Relaxed structures from a DFT study of these cases:
- N on Si's site near the interface of pseudomorphic Si0.75Ge0.25 on Si(001)
- N on Si's site with added H near the interface of pseudomorphic Si0.75Ge0.25 on Si(001)

They can include metastable forms and reference structures, such as a clean host or a free molecule. Learned potentials proposed many of the starting structures, and made any amorphous part.

A periodic cell (Ge30HNSi209, charge +1, net moment 1 μB), relaxed in r2SCAN:
241
Lattice="12.174 0 0 0 12.174 0 0 0 32.9198" pbc="T T T"
Si 7.908 0.613 0.683
Si 11.552 1.87 0.689
Si 3.031 3.047 0.71
Si 6.674 4.3 0.688
Ge 10.337 5.489 0.713
Si 1.825 6.7 0.708
Si 5.468 7.943 0.702
Ge 9.116 9.149 0.708
Ge 0.623 10.324 0.686
Si 4.263 11.58 0.71
Ge 0.004 0.04 2.085
Si 3.652 1.228 2.08
Ge 7.303 2.456 2.083
Si 10.96 3.647 2.107
Si 2.4 4.864 2.064
Si 6.1 6.123 2.055
Si 9.744 7.323 2.119
Si 1.224 8.495 2.107
Si 4.851 9.753 2.086
Si 8.466 10.99 2.085
Ge 4.249 5.499 3.441
Si 7.91 6.712 3.44
Si 1.861 0.612 3.467
Si 5.468 1.799 3.462
Si 9.161 3.03 3.48
Si 0.601 4.277 3.463
Si 11.58 7.896 3.477
Si 3.039 9.138 3.466
Si 6.669 10.355 3.462
Ge 10.305 11.568 3.495
Si 6.086 0.003 4.843
Si 3.609 7.32 4.845
Si 7.291 8.517 4.797
Si 10.97 9.71 4.832
Si 2.462 10.975 4.827
Si 9.72 1.242 4.898
Ge 1.208 2.435 4.873
Ge 4.867 3.627 4.881
Ge 8.529 4.879 4.859
Si 0.002 6.079 4.863
Si 7.891 0.628 6.227
Si 1.827 6.672 6.232
Ge 5.482 7.87 6.212
Ge 9.137 9.068 6.207
Ge 0.623 10.354 6.226
Si 4.264 11.603 6.205
Si 11.54 1.812 6.276
Si 3.034 3.038 6.289
Si 6.71 4.24 6.269
Si 10.385 5.453 6.258
Si 3.659 1.212 7.628
Si 7.307 2.425 7.63
Si 10.961 3.637 7.648
Si 2.431 4.865 7.634
Si 6.078 6.038 7.637
Si 9.721 7.237 7.627
Si 1.211 8.488 7.593
Ge 4.882 9.773 7.607
Ge 8.539 10.962 7.621
Si 0.006 0.012 7.652
Si 1.847 0.599 9.002
Si 5.485 1.829 8.99
Si 9.134 3.005 9.006
Si 0.621 4.24 9.011
Si 4.266 5.416 9.006
Si 7.908 6.626 8.985
Ge 11.562 7.89 9.01
Ge 3.016 9.119 9.011
Si 6.716 10.329 9.009
Si 10.384 11.546 9.028
Ge 6.119 0 10.389
Si 9.736 1.181 10.375
Si 1.26 2.422 10.37
Si 4.871 3.611 10.402
Si 8.49 4.819 10.365
Si 0.03 6.051 10.395
Ge 3.666 7.246 10.423
Ge 7.316 8.48 10.39
Si 10.96 9.735 10.42
Si 2.395 10.957 10.398
Ge 11.602 1.751 11.748
Ge 10.328 5.474 11.745
Si 7.96 0.588 11.795
Si 3.056 2.993 11.78
Si 6.698 4.224 11.768
Si 1.82 6.635 11.802
Si 5.508 7.843 11.815
Si 9.148 9.123 11.788
Si 0.621 10.302 11.78
Ge 4.248 11.532 11.796
Si 7.327 2.413 13.134
Si 2.466 4.819 13.149
Si 1.252 8.486 13.14
Si 3.609 1.178 13.193
Ge 10.96 3.613 13.171
Si 6.111 6.035 13.177
Si 9.709 7.304 13.155
Ge 4.91 9.671 13.235
Si 8.534 10.931 13.165
Si 0.018 12.094 13.175
Ge 5.494 1.779 14.54
Si 9.105 3.027 14.54
Si 0.666 4.186 14.499
Si 4.279 5.432 14.531
Ge 11.57 7.899 14.522
Si 10.361 11.513 14.52
Si 1.822 0.481 14.571
Si 7.923 6.673 14.553
Si 3.031 9.06 14.579
Si 6.784 10.297 14.611
Ge 9.714 1.172 15.909
Ge 1.237 2.364 15.922
Si 4.898 3.642 15.925
Si 8.53 4.849 15.907
Ge 0.05 5.998 15.896
Si 3.692 7.252 15.915
Si 10.948 9.734 15.928
Si 6.084 12.102 15.945
Si 7.394 8.47 16
Si 2.389 10.834 15.993
Si 7.886 0.547 17.316
Si 11.566 1.745 17.303
Si 3.104 2.993 17.284
Si 6.724 4.251 17.285
Si 10.372 5.391 17.265
Si 1.89 6.618 17.279
Si 5.506 7.888 17.288
Si 4.241 11.499 17.288
Si 9.261 9.049 17.401
Si 0.541 10.193 17.395
Si 3.66 1.168 18.645
Si 7.309 2.414 18.646
Si 10.977 3.585 18.632
Si 2.514 4.817 18.633
Si 6.21 6.109 18.655
Si 10.128 7.209 18.736
Si 0.973 8.213 18.736
Si 4.768 9.67 18.659
Si 8.499 10.903 18.681
Si 12.145 12.104 18.676
N 11.78 7.287 19.527
Si 1.813 0.591 19.998
Si 5.478 1.818 20.006
Si 9.126 3.077 20.004
Si 0.649 4.227 19.954
Si 4.337 5.493 19.997
Si 8.096 6.756 20.008
Si 2.875 9.05 20.011
Si 6.628 10.32 20.011
Si 10.283 11.643 20.044
H 11.245 8.827 20.728
Si 12.135 6.224 20.981
Si 9.705 1.287 21.389
Si 1.215 2.43 21.356
Si 4.874 3.657 21.358
Si 8.512 4.899 21.361
Si 3.663 7.306 21.359
Si 7.325 8.54 21.37
Si 2.397 10.944 21.365
Si 6.073 12.173 21.368
Si 10.863 9.98 21.558
Si 10.39 5.617 22.572
Si 1.724 6.774 22.57
Si 7.885 0.644 22.737
Si 11.555 1.885 22.724
Si 3.03 3.076 22.707
Si 6.687 4.29 22.721
Si 5.484 7.935 22.713
Si 4.234 11.579 22.713
Si 9.059 9.222 22.808
Si 0.598 10.461 22.8
Si 10.97 3.775 24.001
Si 2.356 4.943 23.992
Si 1.188 8.56 24.048
Si 12.164 0.101 24.139
Si 3.634 1.251 24.073
Si 7.287 2.476 24.086
Si 6.069 6.115 24.076
Si 9.732 7.351 24.052
Si 4.859 9.765 24.076
Si 8.469 11.033 24.149
Si 5.457 1.864 25.438
Si 9.143 3.121 25.391
Si 0.594 4.318 25.419
Si 4.202 5.528 25.386
Si 7.909 6.725 25.422
Si 11.55 7.953 25.429
Si 3.021 9.155 25.418
Si 1.827 0.677 25.471
Si 6.651 10.395 25.476
Si 10.332 11.624 25.468
Si 6.051 0.05 26.821
Si 9.732 1.297 26.792
Si 1.206 2.505 26.808
Si 4.825 3.704 26.768
Si 8.506 4.907 26.791
Si 12.157 6.132 26.796
Si 3.631 7.339 26.785
Si 7.295 8.552 26.793
Si 10.944 9.778 26.801
Si 2.42 10.99 26.79
Si 6.665 4.296 28.136
Si 5.466 7.936 28.145
Si 7.9 0.663 28.151
Si 11.558 1.878 28.165
Si 3.032 3.095 28.168
Si 10.333 5.51 28.157
Si 1.814 6.733 28.158
Si 9.119 9.165 28.159
Si 0.601 10.382 28.159
Si 4.233 11.599 28.173
Si 12.166 0.039 29.515
Si 3.628 1.259 29.528
Si 7.273 2.475 29.517
Si 10.942 3.694 29.535
Si 2.423 4.915 29.529
Si 6.065 6.114 29.514
Si 9.722 7.335 29.518
Si 1.21 8.558 29.522
Si 4.86 9.762 29.511
Si 8.511 11.003 29.511
Si 1.813 0.639 30.891
Si 5.46 1.853 30.893
Si 9.107 3.07 30.881
Si 0.606 4.294 30.89
Si 4.25 5.508 30.895
Si 7.893 6.72 30.874
Si 11.556 7.934 30.873
Si 3.047 9.149 30.883
Si 6.685 10.378 30.873
Si 10.342 11.601 30.874
Si 6.075 0.021 32.25
Si 9.727 1.245 32.25
Si 8.483 4.892 32.235
Si 0.008 6.124 32.246
Si 7.267 8.542 32.232
Si 10.943 9.762 32.215
Si 2.463 10.985 32.234
Si 1.206 2.464 32.255
Si 4.845 3.677 32.261
Si 3.642 7.329 32.265

A periodic cell (Ge30HNSi209, charge -2), relaxed in r2SCAN:
241
Lattice="12.174 0 0 0 12.174 0 0 0 32.9198" pbc="T T T"
Si 7.905 0.598 0.687
Si 11.553 1.855 0.69
Si 3.027 3.034 0.711
Si 6.669 4.287 0.687
Ge 10.334 5.476 0.711
Si 1.821 6.687 0.708
Si 5.462 7.927 0.706
Ge 9.112 9.134 0.709
Ge 0.62 10.309 0.688
Si 4.26 11.564 0.713
Ge 0.009 0.027 2.086
Si 3.654 1.217 2.08
Ge 7.304 2.445 2.082
Si 10.963 3.636 2.105
Si 2.402 4.855 2.063
Si 6.101 6.11 2.055
Si 9.746 7.312 2.119
Si 1.227 8.484 2.109
Si 4.854 9.742 2.089
Si 8.47 10.979 2.088
Ge 4.246 5.503 3.443
Si 7.908 6.714 3.439
Si 1.86 0.613 3.47
Si 5.465 1.8 3.463
Si 9.158 3.033 3.477
Si 0.599 4.279 3.462
Si 11.578 7.899 3.478
Si 3.038 9.141 3.469
Si 6.669 10.356 3.465
Ge 10.305 11.569 3.499
Si 6.089 0.008 4.845
Si 3.617 7.329 4.848
Si 7.298 8.521 4.797
Si 10.976 9.714 4.836
Si 2.467 10.979 4.831
Si 9.72 1.248 4.894
Ge 1.211 2.44 4.871
Ge 4.87 3.631 4.879
Ge 8.534 4.884 4.856
Si 0.008 6.084 4.86
Si 7.891 0.645 6.229
Si 1.829 6.692 6.23
Ge 5.485 7.895 6.218
Ge 9.138 9.086 6.211
Ge 0.623 10.372 6.233
Si 4.264 11.62 6.21
Si 11.535 1.832 6.271
Si 3.033 3.056 6.288
Si 6.709 4.26 6.265
Si 10.386 5.473 6.255
Si 0.001 0.037 7.647
Si 3.662 1.234 7.626
Si 7.311 2.449 7.624
Si 10.966 3.66 7.641
Si 2.442 4.889 7.628
Si 6.089 6.059 7.632
Si 9.732 7.255 7.628
Si 1.221 8.505 7.597
Ge 4.892 9.798 7.618
Ge 8.544 10.982 7.624
Si 1.835 0.642 8.993
Si 5.486 1.865 8.986
Si 9.135 3.041 8.999
Si 0.625 4.281 9.001
Si 4.274 5.452 9.001
Si 7.914 6.656 8.984
Ge 11.566 7.921 9.015
Ge 3.019 9.149 9.019
Si 6.723 10.372 9.025
Si 10.382 11.582 9.033
Ge 6.134 0.055 10.399
Si 9.742 1.226 10.372
Si 1.267 2.474 10.358
Si 4.888 3.652 10.397
Si 8.504 4.852 10.365
Si 0.038 6.08 10.399
Ge 3.679 7.27 10.43
Ge 7.329 8.509 10.389
Si 10.965 9.769 10.423
Si 2.384 11.002 10.379
Ge 11.606 1.815 11.736
Si 7.971 0.67 11.814
Si 3.06 3.062 11.764
Si 6.713 4.265 11.772
Ge 10.333 5.517 11.754
Si 1.824 6.674 11.809
Si 5.522 7.876 11.818
Si 9.15 9.166 11.791
Si 0.623 10.348 11.78
Ge 4.227 11.598 11.765
Si 1.25 8.524 13.141
Si 8.533 10.992 13.144
Si 0.025 12.159 13.149
Si 3.632 1.259 13.164
Si 7.37 2.501 13.188
Ge 10.968 3.658 13.188
Si 2.474 4.863 13.166
Si 6.143 6.064 13.187
Si 9.716 7.344 13.164
Ge 4.887 9.731 13.174
Si 1.844 0.566 14.521
Ge 5.499 1.86 14.547
Si 0.668 4.231 14.522
Si 4.302 5.475 14.536
Ge 11.569 7.954 14.536
Si 6.731 10.377 14.536
Si 10.367 11.575 14.483
Si 9.143 3.149 14.636
Si 7.937 6.731 14.581
Si 3.044 9.1 14.554
Ge 9.716 1.207 15.912
Ge 1.25 2.396 15.936
Ge 0.068 6.045 15.919
Si 3.726 7.296 15.907
Si 7.364 8.596 15.904
Si 10.871 9.791 15.897
Si 2.417 10.919 15.906
Si 6.074 12.157 15.916
Si 4.939 3.714 15.964
Si 8.644 5.01 16.061
Si 0.559 10.292 17.229
Si 7.863 0.577 17.302
Si 11.573 1.736 17.317
Si 3.12 3.04 17.304
Si 6.78 4.345 17.34
Si 1.925 6.665 17.261
Si 5.541 7.949 17.263
Si 9.193 8.979 17.292
Si 4.239 11.535 17.267
Si 10.521 5.574 17.514
Si 8.463 10.857 18.548
Si 3.655 1.182 18.648
Si 7.326 2.444 18.644
Si 0.987 8.377 18.555
Si 11.029 3.567 18.65
Si 2.535 4.864 18.66
Si 6.338 6.239 18.696
Si 4.754 9.695 18.651
Si 12.146 12.062 18.659
Si 11.151 7.137 19.311
Si 1.819 0.512 19.998
Si 5.487 1.821 19.999
Si 9.176 2.992 20.012
Si 0.704 4.125 20.007
Si 4.404 5.532 19.989
N 9.717 7.851 20.043
Si 2.841 9.057 19.971
Si 6.627 10.317 19.987
Si 10.274 11.399 19.964
Si 8.195 6.948 20.209
H 11.807 8.679 20.84
Si 10.444 9.273 21.02
Si 12.108 5.963 21.21
Si 9.744 1.104 21.346
Si 4.877 3.658 21.346
Si 8.554 4.871 21.341
Si 3.569 7.279 21.333
Si 1.242 2.323 21.371
Si 2.304 10.868 21.4
Si 6.055 12.152 21.353
Si 7.14 8.568 21.498
Si 1.703 6.698 22.629
Si 0.339 10.354 22.642
Si 7.893 0.585 22.711
Si 11.554 1.773 22.723
Si 3.041 3.035 22.708
Si 6.702 4.266 22.694
Si 10.36 5.431 22.709
Si 4.193 11.532 22.683
Si 5.325 7.903 22.763
Si 9.001 9.112 22.825
Si 2.368 4.883 24.023
Si 1.13 8.572 23.989
Si 3.638 1.201 24.066
Si 7.299 2.431 24.061
Si 10.95 3.616 24.075
Si 6.045 6.073 24.069
Si 9.712 7.259 24.08
Si 4.805 9.753 24.105
Si 8.514 10.984 24.126
Si 0.009 12.15 24.101
Si 1.814 0.623 25.45
Si 5.466 1.812 25.42
Si 9.118 3.025 25.437
Si 0.591 4.246 25.434
Si 4.205 5.465 25.407
Si 7.881 6.668 25.435
Si 11.544 7.909 25.417
Si 2.957 9.119 25.409
Si 6.665 10.342 25.445
Si 10.351 11.583 25.467
Si 9.722 1.219 26.824
Si 1.213 2.441 26.814
Si 4.834 3.642 26.776
Si 8.492 4.847 26.799
Si 12.149 6.083 26.785
Si 3.616 7.303 26.771
Si 7.285 8.508 26.791
Si 10.935 9.728 26.797
Si 2.402 10.95 26.791
Si 6.064 12.169 26.804
Si 1.805 6.691 28.149
Si 5.449 7.899 28.139
Si 7.888 0.604 28.17
Si 11.555 1.835 28.172
Si 3.032 3.046 28.172
Si 6.659 4.246 28.151
Si 10.325 5.47 28.152
Si 9.109 9.124 28.158
Si 0.585 10.347 28.16
Si 4.231 11.556 28.156
Si 12.16 0 29.524
Si 3.635 1.212 29.526
Si 7.273 2.429 29.527
Si 10.941 3.657 29.533
Si 2.424 4.877 29.524
Si 6.059 6.079 29.511
Si 9.717 7.296 29.515
Si 1.206 8.52 29.516
Si 4.857 9.727 29.508
Si 8.504 10.952 29.525
Si 1.812 0.607 30.89
Si 5.455 1.82 30.899
Si 9.106 3.04 30.884
Si 0.603 4.267 30.888
Si 4.243 5.482 30.894
Si 7.885 6.691 30.872
Si 11.55 7.905 30.869
Si 3.039 9.122 30.879
Si 6.675 10.343 30.88
Si 10.335 11.571 30.881
Si 8.482 4.866 32.233
Si 0.009 6.1 32.243
Si 7.265 8.511 32.236
Si 10.944 9.734 32.216
Si 2.463 10.958 32.235
Si 9.729 1.219 32.254
Si 1.208 2.439 32.252
Si 4.843 3.653 32.259
Si 3.641 7.307 32.265
Si 6.076 12.166 32.255

A periodic cell (Ge30HNSi209, charge -1, net moment 1 μB), relaxed in r2SCAN:
241
Lattice="12.174 0 0 0 12.174 0 0 0 32.9198" pbc="T T T"
Si 7.905 0.596 0.687
Si 11.553 1.853 0.69
Si 3.028 3.032 0.711
Si 6.669 4.284 0.688
Ge 10.334 5.474 0.712
Si 1.822 6.685 0.708
Si 5.462 7.925 0.706
Ge 9.113 9.131 0.71
Ge 0.621 10.307 0.689
Si 4.26 11.562 0.714
Ge 0.01 0.025 2.086
Si 3.655 1.214 2.081
Ge 7.304 2.442 2.083
Si 10.964 3.633 2.105
Si 2.403 4.852 2.063
Si 6.101 6.107 2.056
Si 9.747 7.309 2.12
Si 1.227 8.481 2.11
Si 4.854 9.738 2.089
Si 8.47 10.976 2.088
Ge 4.247 5.498 3.443
Si 7.908 6.709 3.439
Si 1.861 0.609 3.47
Si 5.466 1.796 3.464
Si 9.159 3.029 3.477
Si 0.6 4.275 3.462
Si 11.579 7.894 3.478
Si 3.039 9.136 3.47
Si 6.67 10.352 3.465
Ge 10.306 11.565 3.498
Si 6.09 0.003 4.844
Si 3.617 7.323 4.849
Si 7.298 8.516 4.796
Si 10.977 9.71 4.835
Si 2.469 10.974 4.831
Si 9.723 1.243 4.894
Ge 1.213 2.436 4.872
Ge 4.871 3.627 4.879
Ge 8.535 4.879 4.855
Si 0.009 6.079 4.861
Si 7.893 0.639 6.228
Si 1.83 6.684 6.232
Ge 5.486 7.889 6.217
Ge 9.139 9.079 6.209
Ge 0.625 10.365 6.232
Si 4.266 11.614 6.209
Si 11.538 1.825 6.272
Si 3.035 3.05 6.289
Si 6.711 4.253 6.265
Si 10.387 5.466 6.254
Si 0.005 0.029 7.647
Si 3.664 1.226 7.627
Si 7.313 2.441 7.623
Si 10.968 3.652 7.64
Si 2.442 4.88 7.631
Si 6.09 6.053 7.632
Si 9.733 7.249 7.626
Si 1.223 8.499 7.596
Ge 4.895 9.792 7.617
Ge 8.546 10.976 7.621
Si 1.84 0.631 8.995
Si 5.489 1.857 8.985
Si 9.138 3.033 8.999
Si 0.624 4.269 9.004
Si 4.276 5.444 9.001
Si 7.916 6.648 8.982
Ge 11.568 7.913 9.012
Ge 3.022 9.141 9.017
Si 6.726 10.365 9.022
Si 10.384 11.573 9.03
Ge 6.139 0.047 10.398
Si 9.744 1.216 10.37
Si 1.267 2.459 10.362
Si 4.89 3.643 10.394
Si 8.506 4.844 10.362
Si 0.041 6.074 10.396
Ge 3.681 7.264 10.428
Ge 7.33 8.502 10.385
Si 10.968 9.761 10.419
Si 2.389 10.99 10.382
Ge 11.602 1.8 11.741
Ge 10.336 5.507 11.748
Si 7.975 0.662 11.815
Si 3.063 3.052 11.76
Si 6.716 4.255 11.768
Si 1.827 6.665 11.807
Si 5.526 7.868 11.815
Si 9.152 9.158 11.786
Si 0.624 10.338 11.78
Ge 4.234 11.591 11.766
Si 1.254 8.515 13.139
Si 8.537 10.978 13.144
Si 3.633 1.25 13.161
Si 7.373 2.494 13.188
Ge 10.973 3.651 13.184
Si 2.479 4.854 13.159
Si 6.142 6.053 13.181
Si 9.717 7.337 13.156
Ge 4.887 9.72 13.175
Si 0.028 12.143 13.157
Si 1.848 0.559 14.523
Ge 5.499 1.853 14.542
Si 0.676 4.216 14.513
Si 4.305 5.465 14.532
Ge 11.575 7.92 14.529
Si 6.733 10.38 14.536
Si 10.36 11.566 14.494
Si 9.15 3.142 14.63
Si 7.946 6.704 14.571
Si 3.044 9.093 14.556
Ge 9.725 1.209 15.916
Ge 1.259 2.391 15.934
Ge 0.08 6.021 15.916
Si 3.719 7.284 15.9
Si 7.304 8.548 15.885
Si 10.935 9.774 15.894
Si 2.427 10.916 15.907
Si 6.071 12.157 15.92
Si 4.939 3.705 15.96
Si 8.645 4.995 16.063
Si 9.087 9.23 17.2
Si 7.852 0.622 17.291
Si 11.581 1.743 17.315
Si 3.122 3.039 17.304
Si 6.772 4.348 17.335
Si 1.928 6.656 17.261
Si 5.509 7.938 17.281
Si 0.587 10.294 17.258
Si 4.24 11.539 17.273
Si 10.535 5.555 17.506
Si 1.011 8.37 18.563
Si 8.427 10.96 18.625
Si 3.656 1.187 18.652
Si 7.319 2.465 18.657
Si 11.035 3.566 18.659
Si 2.538 4.86 18.662
Si 6.321 6.23 18.696
Si 4.749 9.702 18.656
Si 12.154 12.077 18.666
Si 11.163 7.151 19.322
N 9.687 7.922 19.904
Si 1.825 0.52 20.008
Si 5.482 1.828 20.007
Si 9.175 3.011 20.016
Si 0.708 4.128 20.01
Si 4.397 5.529 19.998
Si 2.849 9.06 19.985
Si 6.599 10.327 20.015
Si 10.29 11.435 19.985
Si 8.19 6.97 20.162
H 11.773 8.646 20.82
Si 10.433 9.297 20.996
Si 12.109 5.965 21.213
Si 8.553 4.901 21.328
Si 3.573 7.28 21.341
Si 9.743 1.131 21.364
Si 1.243 2.33 21.38
Si 4.876 3.663 21.355
Si 2.303 10.873 21.407
Si 6.043 12.167 21.371
Si 7.143 8.563 21.494
Si 1.704 6.707 22.632
Si 0.332 10.351 22.631
Si 7.89 0.594 22.719
Si 11.558 1.783 22.734
Si 3.041 3.04 22.718
Si 6.706 4.281 22.69
Si 10.355 5.443 22.71
Si 4.186 11.539 22.697
Si 5.329 7.905 22.767
Si 9.004 9.112 22.812
Si 2.365 4.889 24.026
Si 1.128 8.578 23.989
Si 3.635 1.207 24.076
Si 7.3 2.444 24.062
Si 10.949 3.627 24.077
Si 6.046 6.078 24.074
Si 9.713 7.268 24.083
Si 4.808 9.756 24.108
Si 8.516 10.985 24.121
Si 0.006 12.148 24.098
Si 5.467 1.82 25.422
Si 9.118 3.033 25.439
Si 0.59 4.253 25.438
Si 4.204 5.471 25.41
Si 7.882 6.674 25.438
Si 11.545 7.914 25.42
Si 2.958 9.123 25.41
Si 6.668 10.345 25.445
Si 1.809 0.621 25.452
Si 10.35 11.584 25.467
Si 6.066 0 26.802
Si 9.721 1.222 26.822
Si 1.207 2.442 26.813
Si 4.832 3.646 26.778
Si 8.492 4.853 26.802
Si 12.148 6.088 26.789
Si 3.614 7.307 26.772
Si 7.285 8.512 26.795
Si 10.934 9.732 26.8
Si 2.403 10.952 26.794
Si 5.448 7.903 28.14
Si 7.888 0.607 28.17
Si 11.553 1.836 28.173
Si 3.03 3.045 28.171
Si 6.658 4.25 28.152
Si 10.324 5.473 28.156
Si 1.804 6.693 28.152
Si 9.109 9.126 28.161
Si 0.585 10.348 28.163
Si 4.234 11.558 28.155
Si 12.16 0.001 29.526
Si 3.635 1.213 29.526
Si 7.273 2.431 29.528
Si 10.94 3.658 29.535
Si 2.423 4.877 29.524
Si 6.058 6.081 29.512
Si 9.716 7.298 29.518
Si 1.205 8.522 29.519
Si 4.857 9.73 29.509
Si 8.504 10.955 29.526
Si 1.812 0.607 30.891
Si 5.455 1.821 30.899
Si 9.105 3.04 30.886
Si 0.603 4.266 30.889
Si 4.242 5.481 30.894
Si 7.884 6.691 30.873
Si 11.55 7.905 30.871
Si 3.04 9.122 30.88
Si 6.675 10.343 30.881
Si 10.335 11.571 30.883
Si 8.482 4.866 32.235
Si 0.009 6.098 32.244
Si 7.265 8.511 32.237
Si 10.944 9.733 32.218
Si 2.463 10.957 32.236
Si 9.728 1.218 32.255
Si 1.209 2.438 32.252
Si 4.844 3.652 32.26
Si 3.641 7.306 32.264
Si 6.075 12.166 32.256
